Relaxed structures: Ia-3 Dy2O3(110) on Ia-3 Lu2O3(110)

1 cell of Dy2O3(110) on 1 of Lu2O3(110), with [1-1-1] along [1-1-1]; the film is strained by −3.1% and −3.1% in the plane and +3.0% along its normal. The learned potential PET-MAD placed the film on the substrate, for up to three pairs of terminations. DFT then relaxed up to 6 Å on each side of the interface, with the rest of the substrate held and the rest of the film rigid, and the same atoms of each slab alone.

The strained slab of Ia-3 Dy2O3(110) alone (40 Dy and 60 O atoms), relaxed in r2SCAN+rVV10:
100
Lattice="8.8676 0 0 -2.9559 8.3605 0 0 0 32" pbc="T T F"
O 6.313 2.989 7.151
O -0.466 5.203 7.201
O 3.954 5.55 7.196
Dy -1.201 7.239 7.172
O 0.726 0.776 7.361
Dy 7.53 1.297 7.448
Dy 1.718 5.564 7.395
O 0.806 7.681 7.518
Dy 4.248 3.385 7.638
O 2.044 3.474 7.58
Dy 7.262 4.332 8.827
O 6.686 0.027 8.907
O -2.166 6.598 8.988
Dy 1.506 2.072 9.112
O 3.699 1.836 9.165
O -0.73 2.352 9.236
Dy 4.443 6.3 9.208
O 5.106 4.207 9.509
O 2.208 6.01 9.478
Dy 1.603 8.24 9.518
Dy 7.575 0.938 10.9
O 0.961 0.825 11.03
O 2.102 3.352 10.968
O -0.865 4.861 10.961
Dy 4.245 2.907 11.14
Dy -1.689 7.012 11.152
O 5.424 1.05 11.315
O 4.885 7.126 11.293
O 0.45 7.454 11.263
Dy 1.29 5.33 11.406
O 5.185 4.126 12.739
O 7.861 1.98 12.83
Dy 1.287 2.172 12.796
O 2.479 6.388 12.991
Dy 4.432 0.003 13.062
O 3.427 1.976 13.134
Dy 7.388 4.181 13.061
Dy 4.62 6.19 13.328
O -1.953 6.384 13.293
O 0.721 4.237 13.384
Dy 4.599 3.016 14.716
O 1.014 1.262 14.844
O 0.485 7.331 14.828
O 5.449 0.905 14.878
Dy 7.599 1.345 14.986
Dy 1.645 5.468 14.987
O 6.76 3.472 15.129
O 3.788 4.993 15.146
O 4.944 7.532 15.094
Dy -1.651 7.432 15.255
Dy 4.294 0.154 16.644
O 0.793 4.186 16.588
O 3.71 2.38 16.679
O 6.625 5.984 16.839
Dy 1.476 2.091 16.911
Dy 4.429 6.272 16.912
O 2.233 6.56 16.985
O 8.108 1.803 17.141
Dy -1.341 4.03 17.176
O -0.798 8.357 17.233
Dy 1.644 5.109 18.567
O 5.06 0.711 18.692
O 3.918 5.012 18.728
O 5.073 7.551 18.676
Dy 4.22 2.838 18.835
Dy -1.651 7.075 18.834
O 6.371 3.279 18.943
O 1.936 2.92 18.978
O -0.489 5.213 18.994
Dy 7.22 1.17 19.105
O -0.732 8.322 20.424
O 1.949 6.154 20.533
Dy 4.233 6.349 20.506
Dy 4.44 0.007 20.749
O -0.475 2.214 20.701
Dy 7.373 4.173 20.757
O 6.375 6.152 20.816
Dy 1.678 2.013 21.003
O 3.968 2.211 21.022
O 6.646 0.068 21.098
Dy -1.334 7.166 22.419
O -0.465 5.085 22.532
O 6.389 3.166 22.566
O 3.965 5.42 22.557
Dy 1.679 5.494 22.71
O 0.827 0.818 22.828
Dy 7.539 1.306 22.765
O 2.004 3.309 22.843
O 0.853 7.655 22.802
Dy 4.266 3.195 23.128
O 6.639 0.003 24.255
Dy 7.183 4.355 24.305
O -2.232 6.561 24.314
Dy 1.439 2.028 24.461
Dy 4.445 6.24 24.529
O 3.56 1.661 24.672
O -0.572 2.569 24.692
Dy 1.669 8.138 24.726
O 2.159 6.024 24.816
O 5.12 4.228 24.87

The interface (40 Dy, 40 Lu and 120 O atoms), relaxed in r2SCAN+rVV10:
200
Lattice="8.8676 0 0 -2.9559 8.3605 0 0 0 50.4" pbc="T T F"
O 3.718 2.289 7.248
O 0.826 4.126 7.165
Lu 4.181 0.213 7.395
O 6.438 5.718 7.387
O 2.374 6.754 7.406
Lu 1.488 2.146 7.569
Lu 4.46 6.322 7.606
Lu -1.201 4.028 7.747
O 2.187 0.006 7.788
O 8.203 1.874 7.756
Lu 1.667 5.172 8.837
O 3.911 5.049 9.148
O 5.08 7.588 9.118
O 5.077 0.771 9.176
Lu -1.661 7.018 9.166
Lu 4.254 2.891 9.252
O 1.996 2.998 9.446
O 6.369 3.281 9.414
O -0.438 5.22 9.403
Lu 7.225 1.225 9.511
O 1.968 6.208 10.845
O -0.718 8.261 10.767
Lu 4.228 6.411 10.894
O -0.435 2.232 11.039
Lu -1.466 4.191 11.11
Lu 1.472 8.357 11.125
O 6.359 6.129 11.186
Lu 1.685 1.959 11.338
O 3.935 2.155 11.345
O 6.63 0.071 11.451
Lu -1.282 7.177 12.696
O 6.361 3.132 12.773
O 3.927 5.407 12.781
Lu 7.586 1.322 12.937
O -0.449 5.082 12.858
Lu 1.674 5.503 12.937
O 1.985 3.361 13.015
O 0.832 0.77 13.101
O 0.832 7.595 13.092
Lu 4.238 3.274 13.177
O 3.788 8.356 14.427
Lu 7.194 4.319 14.507
O -2.252 6.504 14.512
O 3.659 1.77 14.662
Lu 1.478 2.09 14.747
Lu 4.434 6.27 14.747
O -0.704 2.41 14.832
O 2.252 6.037 14.982
Lu 1.674 8.222 14.987
O 5.079 4.185 15.066
Lu 7.586 0.906 16.317
O 2.123 3.41 16.393
O -0.832 4.946 16.401
O 0.971 0.819 16.478
Lu 4.238 2.858 16.557
Lu -1.674 7.038 16.557
O 0.449 7.459 16.636
O 5.463 1.048 16.721
O 4.941 7.134 16.713
Lu 1.282 5.364 16.797
O 5.208 4.094 18.047
O 7.896 2.046 18.132
Lu 1.282 2.229 18.127
O 2.507 6.411 18.282
Lu 4.434 0 18.367
Lu -1.478 4.18 18.367
O 3.405 1.95 18.452
Lu 4.63 6.132 18.607
O -1.985 6.315 18.602
O 0.703 4.267 18.687
Lu 4.632 2.996 19.936
O 0.968 1.226 20.024
O 0.447 7.315 20.013
O 5.464 0.903 20.091
Lu 7.588 1.327 20.182
Lu 1.674 5.504 20.177
O 6.747 3.414 20.332
O 3.789 4.953 20.334
O 4.942 7.542 20.253
Lu -1.679 7.452 20.425
Lu 4.234 0.14 21.739
O 3.654 2.314 21.742
O 0.831 4.173 21.663
O 6.61 5.951 21.908
Lu 1.474 2.087 21.99
Lu 4.432 6.272 21.983
O 2.25 6.593 22.069
O 8.163 1.855 22.233
Lu -1.286 4.041 22.236
O 2.123 0.002 22.318
Lu 1.669 5.079 23.546
O 5.084 0.766 23.632
O 5.081 7.584 23.631
O 3.914 4.976 23.673
Lu 4.232 2.848 23.79
Lu -1.677 7.042 23.814
O 1.981 2.958 23.943
O 6.353 3.261 23.868
O -0.448 5.242 23.943
Lu 7.194 1.169 24.051
O -0.751 8.275 25.341
O 1.949 6.139 25.431
Dy 4.236 6.356 25.415
O -0.49 2.17 25.565
Dy 1.462 8.35 25.649
Dy 7.393 4.163 25.675
O 6.388 6.143 25.722
Dy 1.661 1.987 25.932
O 3.963 2.203 25.875
O 6.621 0.063 25.971
Dy -1.311 7.181 27.322
O 6.402 3.138 27.433
O -0.463 5.073 27.487
O 3.98 5.431 27.453
Dy 7.549 1.269 27.588
Dy 1.686 5.514 27.588
O 0.823 0.8 27.75
O 1.985 3.337 27.694
O 0.841 7.648 27.724
Dy 4.257 3.242 27.853
Dy 7.242 4.319 29.248
O 3.738 8.35 29.189
O -2.208 6.549 29.283
O 3.669 1.79 29.438
Dy 1.468 2.077 29.513
Dy 4.427 6.254 29.52
O -0.73 2.361 29.585
O 2.191 5.964 29.74
O 5.114 4.157 29.833
Dy 1.61 8.193 29.781
Dy 7.551 0.91 31.167
O 0.957 0.813 31.328
O 2.112 3.353 31.277
O -0.858 4.874 31.293
Dy 4.255 2.877 31.434
Dy -1.698 7 31.435
O 0.453 7.441 31.544
O 5.417 1.014 31.594
O 4.886 7.082 31.579
Dy 1.303 5.332 31.705
O 5.179 4.108 33.037
O 7.855 1.962 33.128
Dy 1.281 2.153 33.094
O 2.473 6.37 33.289
O 3.422 1.958 33.432
Dy 7.382 4.163 33.359
Dy 1.47 8.345 33.36
Dy 4.615 6.172 33.626
O -1.958 6.365 33.591
O 0.715 4.219 33.682
Dy 4.593 2.998 35.014
O 1.009 1.244 35.142
O 0.479 7.313 35.126
O 5.444 0.886 35.176
Dy 7.593 1.327 35.284
Dy 1.639 5.45 35.285
O 6.754 3.454 35.427
O 3.783 4.975 35.444
O 4.938 7.513 35.392
Dy -1.657 7.414 35.553
Dy 4.288 0.135 36.942
O 0.788 4.168 36.886
O 3.705 2.361 36.977
O 6.619 5.965 37.137
Dy 1.471 2.072 37.209
Dy 4.423 6.254 37.21
O 2.228 6.542 37.283
O 8.103 1.785 37.439
Dy -1.346 4.011 37.474
O -0.804 8.339 37.531
Dy 1.63 5.07 38.873
O 5.073 0.695 38.981
O 3.914 4.982 39.006
O 5.082 7.54 38.96
Dy 4.211 2.816 39.123
Dy -1.638 7.054 39.139
O 1.911 2.873 39.314
O 6.365 3.254 39.253
O -0.504 5.179 39.301
Dy 7.222 1.165 39.378
O 1.968 6.15 40.801
Dy 4.267 6.326 40.769
O -0.708 8.296 40.77
O -0.494 2.177 41.037
O 6.398 6.163 41.116
Dy 1.491 8.358 41.075
Dy 7.37 4.183 41.163
O 3.982 2.232 41.295
O 6.652 0.027 41.371
Dy 1.657 2.009 41.455
O -0.38 5.159 42.711
Dy -1.193 7.204 42.659
Dy 7.569 1.241 42.842
O 4 5.423 42.778
O 6.394 3.014 42.937
Dy 1.705 5.542 42.898
O 0.691 0.647 43.143
O 2.111 3.366 43.095
Dy 4.269 3.375 43.112
O 0.953 7.645 43.085

The strained slab of Ia-3 Dy2O3(110) alone (40 Dy and 60 O atoms), relaxed in r2SCAN+rVV10:
100
Lattice="8.8676 0 0 -2.9559 8.3605 0 0 0 32" pbc="T T F"
O -0.682 8.313 7.136
O 1.973 6.124 7.208
O -0.353 2.381 7.325
Dy 4.144 6.346 7.29
O 6.278 5.996 7.359
Dy 1.436 8.344 7.499
Dy 7.329 4.106 7.562
Dy 1.7 1.936 7.72
O 3.979 2.155 7.705
O 3.697 8.305 7.794
Dy -1.379 7.163 8.876
O 6.398 3.131 9.184
O -0.522 5.064 9.167
O 3.953 5.435 9.204
Dy 7.579 1.263 9.254
Dy 1.646 5.489 9.304
O 0.85 0.801 9.441
O 1.982 3.333 9.477
O 0.809 7.62 9.455
Dy 4.228 3.217 9.596
O 6.699 0.005 10.91
Dy 7.234 4.332 11.004
O -2.211 6.559 10.988
O 3.668 1.78 11.184
Dy 1.464 2.056 11.253
O -0.728 2.362 11.305
Dy 4.426 6.268 11.256
O 2.183 5.964 11.469
Dy 1.61 8.185 11.504
O 5.121 4.164 11.576
Dy 7.546 0.911 12.898
O 2.107 3.353 13.007
O -0.862 4.874 13.023
O 0.953 0.814 13.059
Dy 4.251 2.878 13.165
Dy -1.702 7 13.165
O 5.413 1.015 13.325
O 4.882 7.083 13.309
O 0.449 7.441 13.274
Dy 1.299 5.332 13.436
Dy 1.277 2.154 14.824
O 5.175 4.109 14.767
O 7.851 1.962 14.859
O 2.469 6.371 15.02
Dy 7.378 4.164 15.09
Dy 1.466 8.345 15.09
O 3.417 1.958 15.162
O -1.963 6.366 15.321
O 0.711 4.22 15.412
Dy 4.611 6.173 15.356
Dy 4.589 2.998 16.745
O 5.439 0.887 16.907
O 1.004 1.244 16.872
O 0.475 7.313 16.856
Dy 7.589 1.328 17.014
Dy 1.635 5.45 17.015
O 4.934 7.514 17.122
O 6.75 3.454 17.158
O 3.778 4.975 17.174
Dy -1.661 7.415 17.284
O 0.784 4.168 18.616
Dy 4.284 0.136 18.672
O 3.7 2.362 18.707
Dy 1.467 2.073 18.939
O 6.615 5.966 18.867
Dy 4.419 6.255 18.94
O 2.223 6.543 19.013
O 8.098 1.786 19.169
Dy -1.351 4.012 19.204
O -0.808 8.34 19.262
Dy 1.625 5.071 20.603
O 5.069 0.695 20.711
O 3.909 4.982 20.736
O 5.078 7.54 20.69
Dy 4.207 2.817 20.853
Dy -1.642 7.055 20.87
O 1.907 2.874 21.044
O 6.36 3.255 20.983
O -0.508 5.179 21.031
Dy 7.217 1.166 21.108
O 1.964 6.151 22.531
Dy 4.263 6.327 22.499
O -0.712 8.296 22.5
O -0.498 2.178 22.768
O 6.394 6.164 22.846
Dy 1.487 8.358 22.805
Dy 7.366 4.184 22.893
O 3.978 2.232 23.025
O 6.648 0.027 23.102
Dy 1.653 2.009 23.186
O -0.384 5.16 24.441
Dy -1.197 7.204 24.39
O 3.996 5.424 24.509
Dy 7.565 1.242 24.573
Dy 1.7 5.542 24.629
O 6.389 3.015 24.667
O 2.106 3.366 24.825
Dy 4.264 3.375 24.842
O 0.949 7.646 24.815
O 0.687 0.648 24.873

The interface (40 Dy, 40 Lu and 120 O atoms), relaxed in r2SCAN+rVV10:
200
Lattice="8.8676 0 0 -2.9559 8.3605 0 0 0 50.4" pbc="T T F"
O 0.826 4.126 7.099
O 3.718 2.289 7.183
Lu 4.181 0.213 7.329
O 6.438 5.718 7.321
O 2.374 6.754 7.34
Lu 1.488 2.146 7.503
Lu 4.46 6.322 7.54
O 2.187 0.006 7.723
O 8.203 1.874 7.69
Lu -1.201 4.028 7.681
Lu 1.667 5.172 8.771
O 5.077 0.771 9.111
O 3.911 5.049 9.082
Lu -1.661 7.018 9.101
O 5.08 7.588 9.053
Lu 4.254 2.891 9.186
O 6.369 3.281 9.349
O -0.438 5.22 9.338
Lu 7.225 1.225 9.445
O 1.996 2.998 9.381
O -0.718 8.261 10.701
O 1.968 6.208 10.779
Lu 4.228 6.411 10.828
O -0.435 2.232 10.974
Lu -1.466 4.191 11.045
O 6.359 6.129 11.12
Lu 1.472 8.357 11.06
Lu 1.685 1.959 11.273
O 3.935 2.155 11.28
O 6.63 0.071 11.385
Lu -1.282 7.177 12.631
O 6.361 3.132 12.707
O 3.927 5.407 12.715
O -0.449 5.082 12.792
Lu 7.586 1.322 12.871
Lu 1.674 5.503 12.871
O 0.832 0.77 13.035
O 1.985 3.361 12.95
O 0.832 7.595 13.027
Lu 4.238 3.274 13.111
Lu 7.194 4.319 14.441
O -2.252 6.504 14.446
O 3.788 8.356 14.361
O 3.659 1.77 14.596
Lu 1.478 2.09 14.681
Lu 4.434 6.27 14.681
O -0.704 2.41 14.766
O 2.252 6.037 14.916
Lu 1.674 8.222 14.921
O 5.079 4.185 15.001
Lu 7.586 0.906 16.251
O 2.123 3.41 16.327
O -0.832 4.946 16.335
O 0.971 0.819 16.412
Lu 4.238 2.858 16.491
Lu -1.674 7.038 16.491
O 4.941 7.134 16.647
O 0.449 7.459 16.57
O 5.463 1.048 16.655
Lu 1.282 5.364 16.731
O 5.208 4.094 17.982
O 7.896 2.046 18.066
Lu 1.282 2.229 18.061
O 2.507 6.411 18.216
Lu 4.434 0 18.301
Lu -1.478 4.18 18.301
O 3.405 1.95 18.386
Lu 4.63 6.132 18.541
O -1.985 6.315 18.536
O 0.703 4.267 18.621
Lu 4.625 2.991 19.873
O 0.975 1.225 19.952
O 0.444 7.334 19.966
O 5.454 0.896 20.06
Lu 7.586 1.31 20.107
Lu 1.674 5.518 20.107
O 6.746 3.392 20.229
O 4.94 7.541 20.164
O 3.773 4.953 20.256
Lu -1.685 7.452 20.351
O 0.856 4.159 21.597
Lu 4.203 0.153 21.72
O 3.653 2.32 21.69
O 6.609 5.942 21.817
Lu 1.476 2.075 21.907
Lu 4.417 6.281 21.904
O 2.212 6.621 22.024
Lu -1.279 4.018 22.084
O 8.189 1.797 22.163
O 2.106 0.002 22.262
O 6.334 3.148 23.519
O 3.802 4.984 23.497
Lu 1.606 5.065 23.474
O 5.088 7.556 23.502
Lu 4.244 2.929 23.736
Lu -1.704 7.034 23.727
O 4.904 0.779 23.784
Lu 7.066 1.034 23.942
O 1.972 2.907 23.934
O -0.547 5.172 23.87
O -0.706 8.269 25.34
Dy 7.062 4.129 25.421
O 1.841 5.992 25.431
Dy 4.169 5.99 25.462
O 8.003 2.104 25.594
O 6.33 6.211 25.606
Dy 1.271 1.818 25.718
O 4.866 3.714 25.749
O 3.719 8.113 25.803
Dy 1.515 8.172 25.813
O 2.066 3.079 27.24
O -0.814 4.805 27.332
Dy -1.442 7.073 27.275
Dy 7.265 0.95 27.533
O 5.062 1.282 27.45
Dy 1.42 5.202 27.52
O 0.626 0.695 27.628
O 3.644 5.494 27.725
Dy 4.201 3.263 27.808
O 0.685 7.279 27.808
Dy 1.204 2.165 29.212
O -2.201 6.549 29.316
O 3.685 8.083 29.299
Dy 4.495 0.194 29.443
O 7.803 2.25 29.352
Dy -1.349 4.419 29.47
O 3.346 2.054 29.624
O 5.363 3.992 29.573
O 0.95 4.353 29.599
Dy 4.508 6.094 29.715
Dy 7.483 0.912 31.114
O 0.909 1.104 31.149
O 0.629 7.318 31.057
O 3.335 5.056 31.31
Dy 4.337 3.082 31.38
Dy -1.574 7.263 31.38
O 5.342 1.108 31.452
O -1.101 5.061 31.611
Dy 1.193 5.254 31.646
O 5.093 7.207 31.702
Dy 4.171 0.068 33.035
O 5.329 4.114 33.146
O 7.755 1.822 33.162
O 3.32 2.179 33.197
Dy 1.17 1.738 33.304
Dy 4.169 5.977 33.305
O 0.87 3.913 33.412
O -0.946 7.973 33.448
O 2.025 6.452 33.464
Dy -1.403 4.012 33.573
O 5.02 7.259 34.906
O 5.059 0.704 34.998
Dy 4.476 2.93 34.962
Dy 7.293 0.994 35.229
Dy 1.385 5.172 35.23
O -0.811 5.461 35.157
O 3.58 4.884 35.303
O 0.661 1.281 35.459
Dy -1.713 7.415 35.495
O 6.612 3.087 35.551
Dy 4.169 6.336 36.885
O 3.71 2.373 37.011
O 0.74 3.893 36.995
O 1.895 6.433 37.046
Dy 4.55 0.246 37.153
Dy -1.403 4.369 37.152
O 6.834 0.164 37.296
O 6.303 6.232 37.312
O -0.557 8.166 37.261
Dy 1.549 1.914 37.423
O 6.546 3.123 38.742
Dy 1.58 5.095 38.824
O 3.865 5.29 38.851
O 0.377 0.87 39.02
Dy 4.33 3.077 39.068
O -0.562 5.293 39.135
Dy -1.559 7.272 39.075
O 4.801 0.873 39.34
Dy 7.092 1.071 39.321
O 2.124 3.016 39.416
Dy 7.148 4.278 40.737
O 1.849 6.024 40.875
O 6.278 6.359 40.851
O -0.575 8.279 40.884
Dy 4.135 5.951 41.029
Dy 1.231 1.778 41.083
O 7.942 2.266 41.146
O 4.96 3.789 41.121
O 3.809 8.135 41.162
Dy 1.547 8.249 41.446
O 2.13 3.081 42.574
O -0.822 4.883 42.632
Dy -1.369 7.09 42.623
Dy 7.331 1.056 42.779
Dy 1.369 5.204 42.847
O 0.474 0.515 43.01
O 5.209 1.423 42.991
Dy 4.145 3.306 43.044
O 3.654 5.42 43.134
O 0.693 7.217 43.189
